Relaxed surfaces of Ir4Ge3ZnGa2 (P21212)

Miller indices refer to the conventional cell with roughly a = 5.8 Å, b = 11.5 Å, c = 9.4 Å. A slab's termination, or an adsorbate's site, needn't be the most stable one. Unless it was free, the lattice is the bulk crystal's, which may come from another functional.

A (011) slab (16 Ga, 24 Ge, 32 Ir and 8 Zn atoms), relaxed in r2SCAN with the first 34 atoms held:
80
Lattice="5.7383 0 0 0 14.7992 0 0 0 28.6499" pbc="T T F"
Ir 0 12.865 12.02
Ge 4.862 0.32 12.089
Ir 0 5.526 12.094
Ir 2.795 9.206 12.083
Ir 2.964 1.945 12.205
Ge 0.831 7.785 12.595
Ge 3.7 11.46 12.566
Ir 0.095 2.501 12.957
Ge 1.993 4.125 13.072
Ir 2.869 6.379 13.141
Ir 5.664 10.039 13.078
Ir 2.869 13.718 13.067
Ge 1.718 0.879 14.111
Ga 3.987 8.366 14.222
Ge 0.876 12.479 14.242
Ge 4.908 5.561 14.408
Ga 3.927 2.686 14.477
Zn 1.962 10.058 14.463
Ge 4.02 14.347 15.197
Ga 1.751 7.038 15.305
Zn 0.907 3.421 15.398
Ga 4.681 10.813 15.369
Ir 2.943 4.774 15.696
Ir 0 1.147 15.8
Ir 2.774 12.264 15.856
Ir 0 8.681 15.964
Ir 2.869 1.673 16.445
Ir 2.869 9.207 16.609
Ir 5.643 12.889 16.553
Ir 0.074 5.58 16.713
Zn 3.777 6.933 17.011
Ga 1.812 14.34 17.04
Ga 4.621 3.316 17.104
Ge 1.151 10.806 17.212
Ga 4.238 11.911 7.265
Ge 4.675 0.644 7.454
Zn 1.314 4.586 7.611
Zn 1.123 12.417 8.026
Ga 1.81 1.143 8.068
Ge 3.974 8.582 8.075
Ga 4.549 4.823 8.22
Ir 3.081 13.814 8.486
Ir 5.62 2.612 8.556
Ir 0.002 10.275 8.584
Ir 2.779 6.438 8.707
Ir 2.867 10.676 9.025
Ir 2.769 3.363 9.326
Ir 5.556 6.999 9.251
Ga 1.699 8.559 9.515
Ir 0.067 14.56 9.6
Zn 3.742 1.128 9.864
Ga 4.657 12.28 9.857
Ge 1.329 5.145 10.139
Ga 1.027 1.893 10.65
Zn 4.819 9.315 10.659
Ge 2.058 13.84 10.75
Ge 3.774 6.941 10.946
Ga 1.236 10.936 10.935
Ge 4.509 3.616 11.048
Zn 4.758 0.238 17.908
Ga 1.053 7.64 17.932
Ge 1.99 4.751 17.973
Ga 1.099 1.989 18.145
Ge 3.804 12.5 18.155
Ge 4.418 9.522 18.445
Ir 5.703 3.937 19.291
Ir 0.06 11.372 19.313
Ir 2.758 0.356 19.359
Ge 4.781 6.166 19.534
Ir 2.915 7.753 19.565
Ge 3.733 2.544 19.853
Ge 0.919 13.632 19.865
Ir 0.094 8.347 20.082
Ir 5.672 1.075 20.203
Ir 2.756 4.766 20.2
Ge 1.981 9.936 20.236
Ir 2.757 12.181 20.222
Ga 4.293 13.902 20.922
Ge 1.262 2.903 21.183
Ge 1.446 6.565 21.184

A (011) slab (16 Ga, 24 Ge, 32 Ir and 8 Zn atoms), relaxed in r2SCAN with the first 34 atoms held:
80
Lattice="5.7383 0 0 0 14.7992 0 0 0 28.871" pbc="T T F"
Ge 4.02 8.439 11.659
Ga 1.751 1.13 11.767
Ga 4.681 4.905 11.831
Zn 0.907 12.312 11.86
Ir 2.943 13.665 12.158
Ir 2.774 6.356 12.318
Ir 0 10.038 12.262
Ir 0 2.773 12.426
Ir 2.869 10.564 12.907
Ir 5.643 6.981 13.015
Ir 2.869 3.298 13.071
Ir 0.074 14.471 13.175
Zn 3.777 1.025 13.473
Ga 1.812 8.432 13.502
Ga 4.621 12.207 13.566
Ge 1.151 4.898 13.674
Ga 1.057 1.759 14.394
Zn 4.831 9.187 14.408
Ge 2.038 13.683 14.463
Ge 3.745 6.766 14.629
Ga 1.118 10.879 14.649
Ge 4.587 3.567 14.76
Ir 0 12.865 15.73
Ge 4.862 0.32 15.799
Ir 0 5.526 15.804
Ir 2.795 9.206 15.793
Ir 2.964 1.945 15.914
Ge 0.831 7.785 16.305
Ge 3.7 11.46 16.276
Ir 0.095 2.501 16.666
Ge 1.993 4.125 16.782
Ir 5.664 10.039 16.788
Ir 2.869 13.718 16.777
Ir 2.869 6.379 16.851
Zn 4.487 4.894 7.238
Ge 4.08 1.499 7.665
Ge 4.312 12.658 7.711
Ga 1.452 5.351 7.795
Ir 5.511 6.91 8.545
Ge 4.882 9.22 8.506
Ir 2.819 3.449 8.602
Ir 5.617 14.465 8.654
Ir 2.993 10.869 8.779
Ge 0.865 1.905 8.962
Ir 0.069 11.428 9.268
Ge 1.911 13.067 9.343
Ir 5.598 4.042 9.482
Ir 2.817 0.518 9.565
Ge 3.648 5.668 9.576
Ir 2.917 7.991 9.581
Ge 1.597 9.812 10.493
Ga 3.956 2.461 10.712
Ge 0.869 6.954 10.672
Ga 3.96 11.608 10.931
Ge 4.86 14.537 10.896
Zn 1.804 4.187 10.977
Ge 1.611 0.814 17.812
Ga 4.11 8.288 17.93
Ge 0.862 12.38 17.916
Ge 4.936 5.388 18.132
Ga 3.92 2.585 18.182
Zn 1.954 9.941 18.191
Zn 0.876 3.296 18.998
Ga 1.785 6.941 19.02
Ge 3.888 14.288 19.106
Ir 2.942 4.673 19.276
Ga 4.562 10.654 19.276
Ir 5.637 1.068 19.552
Ir 2.67 12.167 19.559
Ir 5.733 8.552 19.835
Ir 5.592 12.795 20.045
Ir 2.729 1.728 20.14
Ir 2.859 8.959 20.288
Ir 0.222 5.385 20.388
Ga 1.617 14.38 20.623
Ge 1.075 10.668 20.716
Ga 4.682 3.191 20.786
Zn 3.994 6.801 20.81
Ge 1.832 3.701 21.388
Ga 1.348 7.291 21.595

A (102) slab (24 Ga, 36 Ge, 48 Ir and 12 Zn atoms), relaxed in r2SCAN with the first 50 atoms held:
120
Lattice="11.4709 0 0 0 14.8037 0 0 0 25.0292" pbc="T T F"
Ga 10.614 2.389 10.532
Ga 2.029 6.198 10.494
Ge 7.439 6.452 10.47
Ge 6.594 9.676 10.62
Zn 3.72 13.733 10.568
Zn 9.455 4.752 10.837
Ge 0.859 8.81 10.785
Ga 4.879 1.293 10.873
Ge 1.704 12.034 10.935
Ga 7.764 12.288 10.91
Ge 1.434 0.647 11.212
Ge 4.301 4.323 11.242
Ge 4.032 7.81 11.577
Zn 7.751 0.337 11.714
Ir 0 6.458 11.849
Ga 9.442 7.837 11.83
Ga 0.857 4.122 11.944
Ir 2.846 9.986 11.911
Ir 8.625 10.133 12.031
Ir 5.735 13.726 12.013
Ir 2.859 2.486 12.065
Ge 4.877 11.46 12.074
Ir 0 13.66 12.095
Ir 8.612 2.601 12.158
Ir 5.735 6.197 12.169
Ir 0 1.933 12.86
Ir 2.876 5.53 12.871
Ir 5.735 9.275 12.934
Ir 8.594 5.645 12.965
Ir 0 9.208 13.016
Ge 10.612 11.474 12.955
Ir 2.89 12.801 12.999
Ga 6.592 4.009 13.086
Ir 8.581 12.948 13.118
Ga 3.707 0.293 13.199
Ir 5.735 1.672 13.18
Zn 2.016 7.794 13.315
Ge 9.767 0.32 13.452
Ge 10.037 3.807 13.787
Ge 7.17 7.484 13.817
Ga 2.029 10.646 14.119
Ge 7.439 10.9 14.094
Zn 3.72 3.378 14.192
Ga 10.614 6.837 14.156
Ge 6.594 14.124 14.245
Ge 0.859 13.259 14.409
Ga 7.764 1.933 14.535
Ga 4.879 5.742 14.498
Zn 9.455 9.201 14.462
Ge 1.704 1.679 14.559
Ge 1.119 3.823 7.232
Ga 4.603 11.06 7.19
Ge 1.423 10.944 7.507
Ge 1.448 7.352 7.567
Zn 10.126 14.728 7.602
Ga 7.216 7.377 7.692
Ga 9.524 3.313 8.124
Zn 7.587 10.688 8.079
Ge 4.54 14.385 8.09
Ge 3.975 3.277 8.226
Ga 1.127 14.443 8.23
Ir 0.107 1.917 8.326
Ir 2.796 5.431 8.306
Ir 5.658 9.196 8.422
Ir 2.917 12.626 8.428
Ir 5.77 1.745 8.649
Ir 8.64 5.575 8.573
Ge 4.731 6.944 8.557
Ir 0.087 9.201 8.568
Ir 8.758 12.793 8.709
Ir 0.124 12.265 9.098
Ga 6.87 14.321 9.051
Ir 2.915 1.073 9.237
Ge 10.56 7.03 9.235
Ir 8.714 1.131 9.313
Ir 5.656 4.779 9.303
Ir 11.439 4.789 9.289
Ir 2.894 8.295 9.42
Ir 5.752 12.089 9.449
Ir 8.573 8.471 9.482
Ga 3.76 10.571 9.634
Ge 9.772 10.671 9.627
Zn 1.907 3.286 9.763
Ge 7.402 3.161 9.903
Ge 10.137 14.11 10.179
Ge 4.402 8.824 14.85
Ge 1.667 4.97 15.126
Zn 7.643 4.845 15.266
Ge 4.037 12.264 15.402
Ga 9.496 12.364 15.396
Ir 2.837 14.463 15.547
Ir 0.016 10.845 15.581
Ir 8.63 14.64 15.609
Ir 5.704 3.341 15.74
Ir 11.391 3.352 15.727
Ir 2.978 6.999 15.716
Ge 4.824 1.101 15.795
Ir 8.65 7.057 15.792
Ir 5.859 10.669 15.931
Ga 1.135 8.614 15.979
Ir 3.022 10.141 16.32
Ir 0.035 6.386 16.38
Ge 10.466 1.187 16.472
Ir 2.905 2.556 16.456
Ir 5.823 13.733 16.461
Ir 8.652 10.308 16.601
Ir 11.394 13.739 16.607
Ir 8.531 2.699 16.724
Ir 5.842 6.213 16.704
Ge 9.711 4.853 16.803
Ga 6.862 8.491 16.799
Ga 3.789 4.817 16.906
Ge 10.276 8.549 16.94
Zn 1.851 12.247 16.95
Ga 1.48 0.753 17.337
Zn 4.391 8.206 17.427
Ge 7.184 0.779 17.462
Ge 7.158 11.99 17.522
Ge 6.855 4.307 17.797
Ga 10.338 11.874 17.839

A (111) slab (24 Ga, 36 Ge, 48 Ir and 12 Zn atoms), relaxed in r2SCAN with the first 42 atoms held:
120
Lattice="10.971 0 0 3.0014 12.47 0 0 0 27.5066" pbc="T T F"
Ga 10.022 4.125 11.349
Zn 9.491 8.389 11.659
Ge 9.164 1.599 12.166
Ir 4.971 2.804 12.33
Ge 3.308 7.77 12.315
Ge 2.391 4.05 12.352
Ga 7.163 11.195 12.379
Ir 4.549 12.098 12.445
Ir 8.714 5.819 12.548
Ir 12.024 8.917 12.538
Ge 13.361 11.036 12.744
Ir 11.419 2.554 12.838
Zn 5.033 9.709 12.908
Ir 4.109 5.607 13.044
Ir 11.014 11.862 12.998
Zn 2.981 1.554 13.066
Ge 11.286 6.52 13.094
Ir 7.5 8.723 13.07
Zn 7.438 3.369 13.154
Ge 6.031 0.806 13.339
Ga 6.478 6.34 13.511
Ge 10.08 9.602 13.954
Ge 10.082 4.17 14.225
Ga 0.554 0.899 14.636
Ga 5.309 4.016 14.592
Ir 1.458 4.925 14.644
Ga 8.916 7.15 14.598
Ir 8.363 11.18 14.598
Ir 9.122 1.827 14.655
Ir 4.894 8.014 14.689
Ga 2.45 8.93 14.703
Ga 5.994 12.023 14.804
Ir 3.757 10.968 15.095
Ir 4.577 1.563 15.197
Ir 7.923 4.689 15.197
Ge 12.157 11.847 15.223
Ir 11.32 7.806 15.254
Ge 3.44 6.15 15.429
Ge 6.9 9.274 15.41
Ge 2.57 2.956 15.607
Ga 7.021 2.206 15.848
Zn 6.489 6.471 16.158
Zn 12.601 10.085 7.171
Ga 6.861 0.684 7.925
Ge 2.063 2.862 7.884
Ge 6.073 9.554 7.947
Ge 5.739 5.808 8.008
Ir 4.439 1.63 8.102
Ir 8.127 4.913 8.131
Ir 11.801 7.798 8.093
Ir 4.023 10.792 8.143
Ge 2.429 0.275 8.214
Zn 6.219 3.329 8.264
Zn 10.587 5.483 8.329
Ga 9.38 8.532 8.276
Zn 7.988 11.621 8.331
Ir 3.735 4.552 8.529
Ir 7.159 7.593 8.638
Ge 3.201 8.453 8.599
Ir 10.591 10.705 8.601
Ir 11.114 1.235 8.652
Ge 9.281 2.887 8.819
Ge 12.977 11.532 9.351
Ge 2.093 6.096 9.476
Ir 8.365 0.757 9.974
Ir 1.201 3.766 10.134
Ga 8.523 6.166 10.148
Ir 4.431 6.883 10.127
Ga 11.767 9.029 10.144
Ga 3.583 2.847 10.239
Ir 7.855 10.001 10.158
Ga 5.398 10.827 10.297
Ga 6.008 1.558 10.361
Ir 3.736 0.407 10.611
Ir 7.629 3.524 10.688
Ir 10.99 6.51 10.722
Ge 1.242 1.323 10.753
Ir 3.264 9.709 10.764
Ge 6.408 8.114 10.925
Ge 9.859 11.318 10.853
Ge 5.612 4.918 11.088
Ge 9.229 12.086 16.655
Ir 1.984 0.877 16.832
Ge 10.43 2.076 16.849
Ge 11.173 5.763 16.771
Ga 4.15 9.284 16.885
Ir 12.487 10.14 16.855
Ir 5.686 3.969 17.019
Ir 8.998 6.985 17.022
Ge 10.306 9.11 17.143
Zn 2.017 7.725 17.226
Ir 8.451 0.61 17.321
Ir 8.007 9.867 17.54
Zn 4.522 1.477 17.599
Ir 1.154 3.652 17.604
Ge 8.131 4.435 17.561
Ir 4.449 6.757 17.639
Zn 3.051 11.95 17.593
Ge 6.184 11.418 17.987
Ga 3.501 4.445 18.315
Ge 6.987 7.612 18.563
Ir 9.426 2.864 19.004
Ir 1.65 6.065 19.035
Ir 5.28 9.33 19.02
Ga 11.569 11.354 18.99
Ga 2.445 2.136 19.121
Ir 9.074 12.308 19.084
Ge 7.219 1.977 19.247
Ga 5.906 5.078 19.322
Ga 10.29 7.221 19.254
Ir 11.924 9.004 19.516
Ir 4.952 2.706 19.638
Ir 8.327 5.739 19.555
Ge 3.26 7.873 19.561
Ge 10.728 4.716 19.713
Ge 9.483 9.969 19.716
Ir 4.622 12.223 19.672
Ge 10.812 1.223 19.992
Ga 3.066 10.388 19.981
Ga 3.983 0.324 20.331

A (120) slab (24 Ga, 36 Ge, 48 Ir and 12 Zn atoms), relaxed in r2SCAN with the first 40 atoms held:
120
Lattice="9.3507 0 0 0 16.2264 0 0 0 25.9332" pbc="T T F"
Ga 1.762 12.015 11.217
Ge 1.583 4.26 11.318
Ga 4.197 16.041 11.272
Ge 7.768 0.585 11.7
Ga 7.588 3.368 11.75
Ga 5.154 7.48 11.72
Ir 0.467 2.079 11.821
Ir 5.324 2.074 11.846
Ir 3.061 6.084 11.904
Ir 7.535 6.084 11.904
Ir 2.648 14.197 11.904
Ir 7.64 14.197 11.904
Ir 0.467 10.089 11.987
Ir 5.324 10.094 11.963
Ga 5.154 4.688 12.088
Ga 7.588 8.8 12.058
Ge 7.768 11.583 12.108
Ge 1.583 7.908 12.49
Ga 4.197 12.353 12.536
Ga 1.762 0.153 12.591
Zn 2.941 10.101 13.148
Ge 0.337 13.99 13.325
Ge 3.526 2.453 13.505
Ge 5.825 14.623 13.506
Ge 9.013 5.476 13.726
Ir 4.027 0.057 13.886
Ir 8.883 0.081 13.881
Zn 6.41 1.242 13.893
Ir 1.71 4.055 13.932
Ir 6.703 4.055 13.932
Ir 1.815 12.168 13.932
Ir 6.29 12.168 13.932
Zn 6.41 6.867 13.971
Ir 8.883 8.029 13.984
Ir 4.027 8.053 13.979
Ge 9.013 2.633 14.139
Ge 3.526 5.656 14.36
Ge 5.825 9.712 14.359
Ge 0.337 10.345 14.54
Zn 2.941 14.234 14.717
Ga 4.233 3.919 7.183
Ga 1.621 -0.002 7.259
Ge 1.652 8.242 7.344
Ga 7.511 7.443 7.404
Ga 5.059 11.605 7.581
Ge 7.627 4.621 7.672
Ir 5.392 6.037 7.845
Ga 7.661 12.632 7.812
Ir 0.337 6.262 7.871
Ga 5.137 8.633 7.941
Ir 7.304 9.984 7.85
Ir 3.089 10.037 8.014
Ir 5.625 14.096 7.982
Ir 0.401 14.188 8.032
Ir 2.847 2.026 8.054
Ge 7.805 15.676 8.089
Ir 7.62 2.104 8.241
Ga 4.269 0.027 8.33
Ge 1.591 11.956 8.264
Ga 1.702 4.228 8.368
Zn 2.96 14.082 8.766
Ge 0.456 1.827 9.234
Ge 5.452 2.326 9.277
Ge 3.399 6.462 9.276
Ge 9 9.548 9.615
Ir 8.905 4.169 9.828
Ir 6.859 8.008 9.846
Ir 6.288 0.016 9.895
Ir 3.906 4.154 9.936
Zn 6.386 5.236 9.886
Ir 1.697 8.122 9.936
Zn 6.391 10.966 9.915
Ir 8.887 12.039 9.899
Ir 4.014 12.141 9.946
Ir 1.918 16.154 9.927
Ge 9.054 6.664 10.131
Ge 5.784 13.822 10.335
Ge 3.508 9.735 10.353
Ge 0.363 14.35 10.48
Zn 2.913 2.052 10.774
Ga 1.746 7.971 15.254
Ga 4.196 11.986 15.331
Ge 1.57 0.197 15.364
Ge 7.9 12.677 15.619
Ga 5.186 3.366 15.752
Ga 7.617 15.493 15.778
Ir 3.111 1.979 15.938
Ir 7.66 10.09 15.937
Ir 2.509 10.23 15.932
Ir 0.528 14.187 15.878
Ir 5.331 14.289 15.932
Ir 7.495 2.085 15.987
Ir 5.306 5.973 16.007
Ir 0.416 6.062 16.007
Ga 7.533 4.741 16.202
Ge 7.74 7.55 16.199
Ga 5.176 0.568 16.296
Ge 1.662 3.855 16.558
Ga 4.133 8.253 16.55
Ga 1.78 12.358 17.058
Zn 2.911 5.976 17.286
Ge 0.334 10.006 17.494
Ge 3.388 14.53 17.572
Ir 1.652 0.021 17.811
Ir 1.824 8.165 17.823
Ir 6.179 8.292 17.839
Ir 8.569 12.215 17.847
Ir 4.296 12.262 17.783
Ge 9.08 1.57 17.91
Ir 4.203 3.904 17.931
Ir 9.029 4.003 17.947
Ge 6.32 10.803 17.949
Ir 7.119 0.098 17.966
Zn 6.449 13.725 18.149
Zn 6.495 2.826 18.265
Ge 9.054 14.661 18.287
Zn 3.456 10.003 18.419
Ge 3.051 1.859 18.492
Ge 5.31 6.052 18.522
Ge 0.527 6.238 18.571
